Relaxed structures: Zn5In2S8

In Zn5In2S8, every In atom was replaced by Al, Ga or Tl. Each began in the structure of Zn5In2S8, and the atoms and the lattice relaxed within its symmetry.

Zn5Al2S8 (I-4m2), relaxed in PBEsol:
{"group": "I-4m2", "cell": {"a": 7.508, "c": 10.451}, "sites": [["Al", "4f", 0, 0.5, 0.5092], ["S", "8i", 0, 0.24, 0.6136], ["S", "8i", 0, 0.2546, 0.1255], ["Zn", "2a", 0, 0, 0], ["Zn", "8h", 0.2371, 0.2629, 0.75]]}

Zn5Ga2S8 (I-4m2), relaxed in PBEsol:
{"group": "I-4m2", "cell": {"a": 7.515, "c": 10.478}, "sites": [["Ga", "4f", 0, 0.5, 0.5108], ["S", "8i", 0, 0.2373, 0.6147], ["S", "8i", 0, 0.2532, 0.126], ["Zn", "2a", 0, 0, 0], ["Zn", "8h", 0.2379, 0.2621, 0.75]]}

Zn5Tl2S8 (I-4m2), relaxed in PBEsol:
{"group": "I-4m2", "cell": {"a": 7.654, "c": 11.029}, "sites": [["S", "8i", 0, 0.2171, 0.6287], ["S", "8i", 0, 0.2394, 0.1312], ["Tl", "4f", 0, 0.5, 0.5167], ["Zn", "2a", 0, 0, 0], ["Zn", "8h", 0.2405, 0.2595, 0.75]]}

Zn5Tl2S8 (I-4m2), held on the lattice of Zn5In2S8, relaxed in r2SCAN:
{"group": "I-4m2", "cell": {"a": 7.688, "c": 10.969}, "sites": [["S", "8i", 0, 0.219, 0.6289], ["S", "8i", 0, 0.2399, 0.1308], ["Tl", "4f", 0, 0.5, 0.5172], ["Zn", "2a", 0, 0, 0], ["Zn", "8h", 0.2413, 0.2587, 0.75]]}

Zn5Tl2S8 (I-4m2), held on the lattice of Zn5In2S8, relaxed in PBEsol:
{"group": "I-4m2", "cell": {"a": 7.625, "c": 10.888}, "sites": [["S", "8i", 0, 0.2151, 0.6277], ["S", "8i", 0, 0.2396, 0.1313], ["Tl", "4f", 0, 0.5, 0.5174], ["Zn", "2a", 0, 0, 0], ["Zn", "8h", 0.2406, 0.2594, 0.75]]}
